Relaxed structures from a DFT study of these cases:
- a Ga dangling bond (backed by three N) with added H near the interface of SiO2 on the polar faces of GaN
- a Ga dangling bond (backed by three N) near the interface of SiO2 on the polar faces of GaN

They can include metastable forms and reference structures, such as a clean host or a free molecule. Learned potentials proposed many of the starting structures, and made any amorphous part.

A periodic cell (Ga79H7N75O73Si33, net moment 1 μB), relaxed in r2SCAN:
267
Lattice="11.4786 0 0 -0.4415 11.4701 0 0.483 -0.349 25.1699" pbc="T T T"
N 2.29 8.861 0.416
N 8.445 7.215 0.492
N 4.582 11.125 0.583
N 9.37 4.193 0.682
N 6.232 4.89 0.723
N 3.209 5.745 0.696
N 0.107 6.49 0.692
N 5.393 8.021 0.66
N 1.876 0.477 0.828
N 0.995 3.483 0.834
N 10.699 9.582 0.799
N 7.71 10.375 0.821
N 10.303 1.202 0.887
N 7.184 1.939 0.879
N 4.096 2.735 0.947
Ga 7.997 5.437 1.232
Ga 1.868 7.075 1.242
Ga 10.251 7.753 1.211
Ga 4.058 9.36 1.195
Ga 3.706 0.895 1.33
Ga 11.109 4.753 1.347
Ga 4.982 6.212 1.348
Ga 7.175 8.572 1.274
Ga 1.02 10.105 1.296
Ga 6.744 0.128 1.366
Ga 8.965 2.442 1.419
Ga 2.749 4.008 1.42
Ga 0.553 1.717 1.484
Ga 5.864 3.196 1.507
Ga 9.444 10.904 1.472
N 8.04 5.506 3.232
N 1.884 7.055 3.228
N 10.245 7.795 3.209
N 7.157 8.565 3.236
N 4.078 9.324 3.197
N 6.741 0.13 3.327
N 3.668 0.897 3.309
N 11.127 4.737 3.31
N 4.972 6.261 3.292
N 1.012 10.082 3.258
N 0.571 1.688 3.404
N 8.938 2.448 3.374
N 5.855 3.198 3.421
N 2.75 3.985 3.352
N 9.407 10.856 3.397
Ga 8.474 7.302 3.788
Ga 9.356 4.245 3.947
Ga 3.2 5.776 3.934
Ga 0.112 6.537 3.886
Ga 5.392 8.054 3.895
Ga 2.336 8.824 3.913
Ga 10.738 9.558 3.926
Ga 7.626 10.331 3.947
Ga 4.531 11.086 3.943
Ga 1.903 0.387 3.952
Ga 10.28 1.181 4.011
Ga 7.176 1.907 3.998
Ga 4.067 2.684 3.988
Ga 0.985 3.484 3.988
Ga 6.296 5.002 3.963
H 9.245 6.425 5.592
N 8.601 7.198 5.823
N 1.893 0.389 5.901
N 7.168 1.906 5.932
N 4.057 2.685 5.935
N 0.979 3.468 5.918
N 9.343 4.265 5.912
N 6.261 4.981 5.913
N 3.214 5.759 5.877
N 0.108 6.535 5.868
N 5.439 8.027 5.867
N 2.349 8.825 5.87
N 10.762 9.591 5.879
N 7.646 10.289 5.904
N 4.545 11.081 5.899
N 10.278 1.167 5.954
Ga 8.933 2.44 6.54
Ga 11.141 4.732 6.548
Ga 1.908 7.039 6.507
Ga 9.418 10.829 6.55
Ga 6.747 0.117 6.568
Ga 3.649 0.882 6.559
Ga 0.591 1.673 6.569
Ga 5.826 3.183 6.559
Ga 2.737 3.989 6.559
Ga 4.956 6.262 6.584
Ga 10.367 7.876 6.598
Ga 7.125 8.578 6.601
Ga 4.107 9.306 6.567
Ga 1.039 10.097 6.581
Ga 7.943 5.377 6.692
N 1.929 7.04 8.424
N 6.765 0.118 8.508
N 3.645 0.881 8.497
N 0.603 1.659 8.517
N 8.918 2.446 8.46
N 5.838 3.216 8.498
N 2.713 3.996 8.492
N 11.135 4.709 8.479
N 4.983 6.262 8.53
N 10.266 7.797 8.506
N 7.203 8.531 8.515
N 4.135 9.296 8.507
N 1.024 10.081 8.543
N 9.44 10.8 8.487
N 8.017 5.488 8.593
Ga 10.268 1.163 9.027
Ga 0.173 6.512 9.021
Ga 7.156 1.929 9.138
Ga 4.042 2.705 9.072
Ga 1.911 0.384 9.237
Ga 0.975 3.446 9.201
Ga 9.378 4.199 9.161
Ga 3.208 5.762 9.186
Ga 8.511 7.275 9.221
Ga 2.365 8.792 9.178
Ga 10.763 9.548 9.238
Ga 7.678 10.332 9.169
Ga 4.54 11.088 9.16
Ga 6.229 4.969 9.282
Ga 5.434 8.026 9.254
N 10.229 1.17 10.898
N 0.226 6.506 10.876
N 3.981 2.746 10.95
N 7.13 1.948 11.075
N 9.359 4.194 11.085
N 3.227 5.751 11.101
N 2.388 8.787 11.083
N 7.74 10.351 11.102
N 4.541 11.133 11.091
N 0.897 3.415 11.214
N 8.518 7.257 11.179
N 5.495 8.03 11.203
N 1.925 0.392 11.279
N 6.21 4.937 11.271
N 10.792 9.481 11.254
Ga 11.111 4.834 11.624
Ga 6.777 0.138 11.68
Ga 3.762 1.012 11.72
Ga 0.433 1.551 11.72
Ga 8.916 2.399 11.681
Ga 5.715 3.098 11.741
Ga 10.357 7.587 11.684
Ga 9.531 10.892 11.694
Ga 2.721 3.99 11.801
Ga 8.012 5.44 11.78
Ga 1.911 7.014 11.785
Ga 7.246 8.603 11.878
Ga 4.128 9.332 11.88
Ga 1.127 10.004 11.916
Ga 4.914 6.288 11.961
O 10.634 6.038 13.068
O 10.96 0.329 13.193
O 4.888 2.053 13.211
H 2.718 3.932 13.325
H 1.689 6.903 13.292
O 6.717 -0.08 13.443
O 8.963 2.014 13.45
O 8.181 5.31 13.57
O 7.427 8.971 13.662
O 1.414 9.754 13.685
O 4.787 6.384 13.791
Si 9.832 0.934 14.27
Si 9.603 5.584 14.255
Si 7.086 10.383 14.392
Si 4.966 2.427 14.813
O 8.514 11.128 14.78
O 6.063 3.642 14.881
Si 2.369 9.502 14.945
O 10.135 4.259 14.986
O 3.132 8.077 14.97
O 3.515 10.666 14.98
Si 3.925 6.681 15.127
O 3.514 2.911 15.337
O 2.821 5.485 15.332
O 9.621 6.841 15.277
O 10.594 1.684 15.483
O 5.438 1.203 15.746
O 0.983 3.509 15.688
O 6.091 10.241 15.68
Si 10.897 3.211 15.947
Si 2.498 4.021 15.932
O 7.376 5.839 16.042
Si 4.733 11.083 15.968
Si 6.781 4.312 16.172
O 1.516 9.599 16.309
Si 8.518 6.952 16.442
O 4.795 6.781 16.538
O 7.908 3.291 16.713
O 8.172 8.526 16.662
O 10.475 9.897 16.862
O 5.629 4.438 17.314
O 10.357 3.355 17.487
O 2.631 4.1 17.521
Si 0.473 9.614 17.506
Si 8.997 9.663 17.49
O 4.255 10.806 17.491
O 8.071 10.976 17.692
Si 5.271 5.934 17.855
O 9.12 6.48 17.87
Si 8.825 3.205 18.055
O 0.501 8.186 18.299
O 0.888 10.811 18.54
O 6.601 6.434 18.691
O 8.581 1.823 18.841
Si 2.742 4.873 18.914
O 4.062 5.822 18.918
Si 4.868 -0.159 19.015
Si 7.993 0.329 19.005
O 9.358 9.206 19.013
O 8.359 4.368 19.096
Si 8.135 5.976 19.059
O 6.403 0.314 19.173
O 1.453 5.816 19.182
O 3.961 1.168 19.262
Si 0.984 7.313 19.576
O 2.883 3.673 19.97
O 4.016 10.066 20.001
Si 1.177 -0.126 20.067
O 2.261 8.059 20.229
O 1.627 1.414 20.295
Si 3.107 2.11 20.278
O 8.13 11.084 20.35
Si 9.417 10.113 20.362
O 8.596 6.628 20.458
O 10.678 11.114 20.497
O 11.233 7.142 20.645
Si 2.86 9.39 20.926
O 1.668 10.476 21.059
Si 9.771 7.373 21.285
O 9.476 8.957 21.479
O 3.956 2.197 21.652
O 5.342 0.038 22.311
O 3.239 8.942 22.454
Si 4.827 1.477 22.783
O 9.667 6.759 22.814
O 5.727 8.961 23.381
O 4.911 4.467 23.487
O 11.058 4.584 23.52
O 2.317 5.039 23.539
O 1.114 7.65 23.49
O 6.044 2.235 23.555
O 9.762 2.228 23.601
O 8.357 4.421 23.62
O 6.967 6.564 23.63
O 1.113 1.199 23.712
O 7.78 -0.242 23.779
O 4.266 6.909 23.773
O 8.309 8.638 23.822
Si 2.279 8.708 23.756
Ga 5.593 10.7 23.754
O 9.907 10.656 23.804
O 3.694 1.034 23.93
Ga 6.596 4.001 23.941
Ga 0.753 5.899 23.895
Si 8.522 7.051 23.916
O 1.624 10.204 23.86
Si 9.784 3.768 24.024
Ga 10.849 0.898 24.078
Si 3.767 5.381 24.066
Si 5.724 7.558 24.056
Si 2.303 0.284 24.236
Si 8.439 10.177 24.217
H 7.638 1.558 25.022
H 1.486 3.082 24.979
H 11.129 9.362 24.953
H 4.658 2.41 25.102

A periodic cell (Ga79H7N75O73Si33, charge +1), relaxed in r2SCAN:
267
Lattice="11.4786 0 0 -0.4415 11.4701 0 0.483 -0.349 25.1699" pbc="T T T"
N 2.3 8.861 0.42
N 8.457 7.23 0.482
N 4.585 11.115 0.594
N 6.209 4.887 0.721
N 3.208 5.741 0.703
N 0.124 6.521 0.674
N 5.407 8.015 0.679
N 1.89 0.47 0.834
N 1.035 3.452 0.799
N 9.374 4.188 0.765
N 10.71 9.565 0.814
N 7.719 10.363 0.829
N 10.337 1.16 0.87
N 7.155 1.918 0.856
N 4.108 2.724 0.96
Ga 11.202 4.764 1.236
Ga 7.952 5.485 1.163
Ga 10.249 7.745 1.246
Ga 4.066 9.353 1.208
Ga 3.716 0.885 1.347
Ga 8.949 2.341 1.311
Ga 1.883 7.084 1.251
Ga 7.188 8.563 1.319
Ga 1.028 10.098 1.306
Ga 6.741 0.104 1.379
Ga 2.772 4.002 1.43
Ga 4.974 6.217 1.369
Ga 0.569 1.703 1.489
Ga 5.869 3.194 1.519
Ga 9.455 10.875 1.488
N 11.188 4.737 3.24
N 8.025 5.525 3.199
N 1.89 7.053 3.238
N 10.241 7.776 3.236
N 4.085 9.322 3.212
N 6.746 0.126 3.338
N 3.672 0.896 3.328
N 8.935 2.402 3.317
Ga 9.385 4.223 3.283
N 4.981 6.259 3.311
N 7.185 8.539 3.275
N 1.013 10.077 3.271
N 0.574 1.685 3.408
N 5.865 3.2 3.432
N 2.759 3.983 3.362
N 9.411 10.849 3.411
Ga 3.206 5.777 3.948
Ga 0.115 6.536 3.897
Ga 8.502 7.272 3.943
Ga 5.405 8.056 3.925
Ga 2.341 8.824 3.928
Ga 10.738 9.545 3.948
Ga 1.906 0.38 3.966
Ga 10.289 1.169 4.021
Ga 7.175 1.904 4.006
Ga 4.076 2.683 4.004
Ga 0.999 3.471 3.995
Ga 6.302 5 3.987
Ga 7.628 10.32 3.973
Ga 4.534 11.082 3.96
H 9.211 4.389 5.172
N 1.882 0.385 5.918
N 7.167 1.918 5.94
N 0.984 3.466 5.923
N 6.301 5.008 5.933
N 3.216 5.764 5.893
N 0.115 6.518 5.868
N 8.492 7.271 5.906
N 5.417 8.052 5.896
N 2.34 8.832 5.889
N 10.739 9.554 5.899
N 7.627 10.327 5.926
N 4.535 11.092 5.922
N 10.274 1.168 5.964
N 4.072 2.696 5.951
N 9.347 4.258 6.164
Ga 1.899 7.045 6.51
Ga 6.741 0.126 6.578
Ga 3.642 0.894 6.564
Ga 0.586 1.674 6.58
Ga 8.915 2.398 6.594
Ga 5.849 3.219 6.572
Ga 2.747 3.994 6.566
Ga 11.192 4.75 6.586
Ga 4.965 6.278 6.582
Ga 10.261 7.79 6.551
Ga 7.175 8.557 6.582
Ga 4.102 9.313 6.579
Ga 1.007 10.083 6.584
Ga 9.408 10.815 6.556
Ga 7.983 5.568 6.7
N 1.918 7.045 8.435
N 6.756 0.138 8.531
N 3.636 0.899 8.512
N 0.598 1.668 8.531
N 8.912 2.443 8.502
N 5.839 3.228 8.514
N 2.71 4.006 8.503
N 11.141 4.714 8.51
N 4.979 6.27 8.543
N 10.253 7.794 8.5
N 7.191 8.557 8.544
N 4.12 9.313 8.548
N 9.428 10.809 8.502
N 8.011 5.519 8.624
N 1.008 10.09 8.558
Ga 10.267 1.165 9.048
Ga 0.154 6.526 9.03
Ga 4.042 2.724 9.079
Ga 4.537 11.128 9.141
Ga 1.901 0.394 9.245
Ga 7.15 1.943 9.164
Ga 0.975 3.452 9.22
Ga 9.366 4.217 9.165
Ga 3.203 5.771 9.19
Ga 8.505 7.298 9.242
Ga 5.451 8.027 9.222
Ga 2.33 8.794 9.155
Ga 10.741 9.54 9.225
Ga 7.667 10.342 9.184
Ga 6.239 4.981 9.283
N 10.23 1.18 10.917
N 0.22 6.524 10.888
N 3.982 2.758 10.96
N 7.118 1.955 11.104
N 9.353 4.203 11.095
N 3.22 5.765 11.11
N 2.369 8.797 11.1
N 7.736 10.365 11.129
N 4.53 11.149 11.121
N 0.897 3.425 11.234
N 8.506 7.272 11.206
N 5.479 8.049 11.239
N 1.925 0.405 11.294
N 6.206 4.952 11.279
N 10.786 9.485 11.261
Ga 4.122 9.34 11.504
Ga 11.104 4.842 11.631
Ga 6.795 0.156 11.722
Ga 0.428 1.565 11.742
Ga 8.916 2.412 11.693
Ga 10.347 7.593 11.707
Ga 9.533 10.904 11.704
Ga 3.744 1.046 11.76
Ga 5.711 3.115 11.757
Ga 2.717 3.999 11.812
Ga 8.01 5.448 11.794
Ga 1.892 7 11.805
Ga 7.264 8.618 11.91
Ga 1.093 10.033 11.93
Ga 4.904 6.267 11.979
O 10.627 6.046 13.073
O 10.969 0.332 13.204
O 4.878 2.036 13.218
H 2.743 3.946 13.335
H 1.681 6.932 13.313
O 6.647 -0.17 13.46
O 8.934 1.982 13.452
O 8.178 5.303 13.58
O 7.406 8.932 13.7
O 1.47 9.771 13.671
O 4.802 6.374 13.799
Si 9.827 0.926 14.277
Si 9.601 5.577 14.263
Si 7.078 10.351 14.423
Si 4.961 2.424 14.824
O 8.508 11.11 14.758
O 6.059 3.639 14.872
O 3.166 8.081 14.909
O 10.14 4.242 14.967
Si 2.393 9.501 14.95
O 3.557 10.647 14.952
Si 3.932 6.674 15.131
O 3.51 2.91 15.338
O 2.819 5.486 15.329
O 9.628 6.829 15.288
O 10.583 1.677 15.488
O 0.982 3.503 15.685
O 6.107 10.238 15.729
O 5.442 1.201 15.751
Si 10.896 3.206 15.948
Si 2.494 4.022 15.937
O 7.372 5.845 16.039
Si 4.742 11.081 15.98
Si 6.778 4.316 16.165
O 1.547 9.581 16.311
Si 8.52 6.95 16.447
O 4.788 6.792 16.542
O 7.905 3.296 16.705
O 8.188 8.528 16.658
O 10.504 9.878 16.847
O 5.621 4.444 17.3
O 10.352 3.36 17.483
O 2.628 4.103 17.523
Si 0.494 9.599 17.508
Si 9.026 9.658 17.484
O 4.223 10.806 17.486
O 8.114 10.981 17.678
Si 5.27 5.936 17.857
O 9.118 6.477 17.875
Si 8.819 3.206 18.051
O 0.524 8.171 18.297
O 0.902 10.798 18.54
O 6.6 6.433 18.69
O 8.574 1.823 18.833
Si 2.749 4.867 18.921
O 4.063 5.822 18.92
Si 4.875 -0.174 19.013
Si 8.009 0.32 18.989
O 9.388 9.204 19.007
O 6.418 0.278 19.138
O 8.352 4.365 19.096
Si 8.132 5.972 19.062
O 1.458 5.802 19.198
O 3.985 1.161 19.276
Si 0.994 7.302 19.583
O 2.902 3.664 19.97
O 4.03 10.05 19.998
Si 1.192 -0.134 20.067
O 2.267 8.049 20.243
O 1.64 1.407 20.289
Si 3.121 2.103 20.281
O 8.146 11.08 20.337
Si 9.433 10.11 20.357
O 8.595 6.622 20.462
O 10.695 11.107 20.505
O 11.237 7.132 20.644
Si 2.874 9.382 20.928
O 1.688 10.474 21.06
Si 9.775 7.369 21.279
O 9.481 8.951 21.473
O 3.958 2.192 21.663
O 5.356 0.034 22.313
O 3.26 8.943 22.458
Si 4.841 1.473 22.783
O 9.678 6.75 22.812
O 5.737 8.955 23.4
O 4.899 4.455 23.486
O 2.315 5.057 23.539
O 1.115 7.677 23.469
O 6.062 2.233 23.551
O 11.074 4.576 23.607
O 6.98 6.557 23.641
O 1.144 1.202 23.701
O 9.774 2.212 23.688
O 8.366 4.41 23.682
O 7.784 -0.238 23.795
O 4.281 6.905 23.789
O 8.31 8.646 23.802
Si 2.294 8.715 23.754
O 9.913 10.639 23.793
Ga 5.598 10.694 23.759
O 3.72 1.031 23.945
Ga 6.582 3.998 23.941
Ga 0.761 5.937 23.874
Si 8.532 7.068 23.908
O 1.638 10.208 23.863
Ga 10.891 0.863 24.058
Si 9.791 3.759 24.069
Si 3.767 5.382 24.07
Si 5.738 7.554 24.073
Si 2.328 0.283 24.24
Si 8.443 10.176 24.222
H 1.556 3.021 24.947
H 7.564 1.524 25
H 11.137 9.334 24.967
H 4.666 2.396 25.114

A periodic cell (Ga79H7N75O73Si33, charge +1), relaxed in r2SCAN:
267
Lattice="11.4786 0 0 -0.4415 11.4701 0 0.483 -0.349 25.1699" pbc="T T T"
N 2.29 8.862 0.43
N 8.449 7.218 0.501
N 4.583 11.126 0.595
N 9.37 4.192 0.697
N 6.234 4.896 0.747
N 3.202 5.747 0.701
N 0.103 6.493 0.706
N 5.401 8.03 0.67
N 1.875 0.473 0.843
N 0.995 3.48 0.843
N 10.697 9.575 0.823
N 7.712 10.366 0.842
N 10.301 1.201 0.904
N 7.188 1.934 0.891
N 4.09 2.732 0.956
Ga 8.008 5.448 1.234
Ga 1.863 7.078 1.248
Ga 10.242 7.748 1.242
Ga 4.059 9.362 1.2
Ga 3.704 0.89 1.335
Ga 11.111 4.753 1.349
Ga 4.973 6.227 1.328
Ga 7.189 8.561 1.309
Ga 1.017 10.101 1.307
Ga 6.746 0.121 1.372
Ga 8.966 2.442 1.431
Ga 2.747 4.009 1.421
Ga 0.551 1.714 1.492
Ga 5.862 3.185 1.493
Ga 9.444 10.902 1.487
N 8.048 5.513 3.242
N 1.883 7.056 3.242
N 10.24 7.786 3.24
N 4.08 9.329 3.213
N 6.739 0.131 3.341
N 3.666 0.898 3.325
N 11.133 4.734 3.316
N 4.949 6.29 3.284
N 7.18 8.547 3.272
N 1.012 10.078 3.275
N 0.57 1.686 3.417
N 8.935 2.452 3.393
N 5.849 3.202 3.422
N 2.752 3.986 3.361
N 9.408 10.857 3.415
Ga 6.271 5.035 3.822
Ga 3.191 5.778 3.928
Ga 0.108 6.533 3.895
Ga 8.5 7.277 3.924
Ga 5.404 8.072 3.902
Ga 2.337 8.824 3.92
Ga 10.734 9.552 3.939
Ga 1.898 0.382 3.957
Ga 10.276 1.18 4.021
Ga 7.174 1.905 3.997
Ga 4.063 2.683 3.985
Ga 0.984 3.48 3.988
Ga 9.367 4.255 3.951
Ga 7.627 10.327 3.962
Ga 4.531 11.088 3.95
H 7.115 4.24 5.575
N 1.879 0.374 5.915
N 7.154 1.926 5.948
N 4.039 2.672 5.945
N 0.986 3.461 5.923
N 9.348 4.261 5.92
N 6.394 4.913 5.873
N 3.25 5.743 5.885
N 0.129 6.52 5.874
N 8.518 7.308 5.898
N 5.44 8.027 5.886
N 2.352 8.821 5.888
N 10.748 9.567 5.896
N 7.631 10.329 5.922
N 4.542 11.081 5.921
N 10.272 1.171 5.971
Ga 11.149 4.729 6.534
Ga 1.907 7.034 6.503
Ga 10.293 7.811 6.542
Ga 9.412 10.823 6.55
Ga 6.751 0.12 6.573
Ga 3.627 0.863 6.562
Ga 0.585 1.668 6.57
Ga 8.933 2.451 6.555
Ga 5.768 3.102 6.629
Ga 2.73 3.982 6.564
Ga 4.941 6.31 6.591
Ga 7.194 8.563 6.58
Ga 4.11 9.306 6.572
Ga 1.014 10.076 6.578
Ga 8.158 5.602 6.677
N 1.937 7.032 8.428
N 6.762 0.13 8.528
N 3.641 0.887 8.511
N 0.606 1.66 8.526
N 8.916 2.449 8.476
N 5.832 3.211 8.533
N 2.715 3.997 8.5
N 11.139 4.707 8.475
N 5.006 6.249 8.518
N 10.267 7.792 8.493
N 7.202 8.55 8.54
N 4.133 9.299 8.543
N 9.435 10.803 8.498
N 8.04 5.512 8.591
N 1.019 10.081 8.555
Ga 10.269 1.164 9.029
Ga 0.163 6.513 9.009
Ga 4.028 2.708 9.097
Ga 2.339 8.784 9.149
Ga 4.544 11.118 9.14
Ga 1.904 0.385 9.244
Ga 7.169 1.93 9.159
Ga 0.97 3.448 9.202
Ga 9.383 4.206 9.156
Ga 3.212 5.756 9.184
Ga 8.523 7.298 9.235
Ga 5.468 8.021 9.218
Ga 10.751 9.538 9.221
Ga 7.677 10.337 9.182
Ga 6.269 4.968 9.263
N 10.232 1.177 10.902
N 0.23 6.513 10.87
N 3.983 2.749 10.97
N 7.126 1.948 11.097
N 9.36 4.198 11.084
N 3.235 5.757 11.099
N 2.377 8.789 11.094
N 7.742 10.359 11.126
N 4.536 11.141 11.12
N 0.901 3.421 11.22
N 8.515 7.267 11.194
N 5.488 8.04 11.227
N 1.93 0.399 11.293
N 6.22 4.945 11.257
N 10.793 9.479 11.257
Ga 4.13 9.33 11.502
Ga 11.111 4.838 11.622
Ga 6.802 0.15 11.721
Ga 0.431 1.561 11.73
Ga 8.924 2.407 11.687
Ga 10.359 7.586 11.695
Ga 9.54 10.901 11.696
Ga 3.75 1.036 11.769
Ga 5.719 3.108 11.751
Ga 2.717 3.994 11.809
Ga 8.021 5.444 11.785
Ga 1.9 6.991 11.792
Ga 7.273 8.612 11.907
Ga 1.099 10.027 11.928
Ga 4.917 6.258 11.97
O 10.631 6.048 13.059
O 10.972 0.332 13.193
O 4.888 2.033 13.217
H 2.734 3.953 13.332
H 1.687 6.917 13.3
O 8.936 1.978 13.444
O 6.649 -0.175 13.456
O 8.185 5.304 13.569
O 7.403 8.926 13.696
O 1.481 9.771 13.667
O 4.816 6.361 13.787
Si 9.831 0.923 14.27
Si 9.608 5.578 14.254
Si 7.08 10.347 14.421
O 8.513 11.105 14.746
Si 4.969 2.425 14.825
O 6.069 3.638 14.866
O 10.151 4.238 14.947
O 3.187 8.082 14.881
Si 2.403 9.496 14.948
O 3.56 10.649 14.959
Si 3.945 6.672 15.119
O 3.517 2.916 15.333
O 2.827 5.489 15.318
O 9.638 6.827 15.28
O 10.59 1.677 15.477
O 0.99 3.504 15.675
O 6.11 10.239 15.728
O 5.447 1.201 15.752
Si 10.903 3.206 15.938
Si 2.5 4.027 15.933
O 7.383 5.845 16.028
Si 4.745 11.082 15.988
Si 6.787 4.318 16.16
O 1.554 9.555 16.307
Si 8.53 6.95 16.442
O 4.799 6.794 16.53
O 8.2 8.53 16.649
O 7.913 3.297 16.698
O 10.515 9.876 16.85
O 5.626 4.448 17.29
O 10.358 3.364 17.47
O 2.627 4.115 17.517
Si 0.506 9.592 17.51
Si 9.036 9.655 17.485
O 4.227 10.807 17.493
O 8.126 10.981 17.673
Si 5.278 5.94 17.849
O 9.127 6.478 17.869
Si 8.827 3.208 18.046
O 0.528 8.168 18.303
O 0.924 10.795 18.532
O 6.61 6.436 18.679
O 8.584 1.824 18.823
Si 2.754 4.874 18.92
O 4.068 5.83 18.908
Si 4.884 -0.175 19.023
Si 8.019 0.321 18.985
O 9.386 9.197 19.007
O 6.428 0.276 19.132
O 8.359 4.368 19.088
Si 8.142 5.976 19.059
O 1.465 5.806 19.208
O 4 1.162 19.29
Si 0.996 7.304 19.595
O 2.92 3.667 19.961
O 4.039 10.049 20.007
Si 1.201 -0.13 20.057
O 1.642 1.415 20.271
Si 3.125 2.106 20.285
O 2.268 8.056 20.25
O 8.155 11.083 20.333
Si 9.438 10.108 20.356
O 8.601 6.626 20.458
O 10.704 11.102 20.485
O 11.238 7.139 20.653
Si 2.876 9.389 20.938
O 1.696 10.489 21.06
Si 9.774 7.372 21.29
O 9.48 8.956 21.478
O 3.941 2.198 21.678
O 5.356 0.047 22.312
O 3.245 8.95 22.471
Si 4.826 1.477 22.796
O 9.667 6.758 22.819
O 5.733 8.965 23.385
O 4.912 4.473 23.499
O 11.058 4.582 23.537
O 2.315 5.046 23.544
O 1.113 7.651 23.5
O 6.037 2.237 23.578
O 9.759 2.224 23.618
O 8.357 4.421 23.638
O 6.97 6.564 23.643
O 1.115 1.204 23.731
O 7.784 -0.238 23.807
O 4.271 6.915 23.788
O 8.311 8.641 23.827
Si 2.276 8.71 23.765
Ga 5.598 10.704 23.756
O 9.911 10.653 23.827
O 3.7 1.014 23.945
Ga 6.596 4.005 23.946
Ga 0.749 5.903 23.904
Si 8.525 7.055 23.924
O 1.612 10.201 23.874
Si 9.784 3.765 24.037
Ga 10.85 0.896 24.09
Si 3.764 5.388 24.068
Si 5.731 7.566 24.063
Si 2.301 0.28 24.247
Si 8.441 10.174 24.236
H 7.65 1.547 25.033
H 1.485 3.075 24.989
H 11.126 9.349 24.976
H 4.648 2.405 25.109
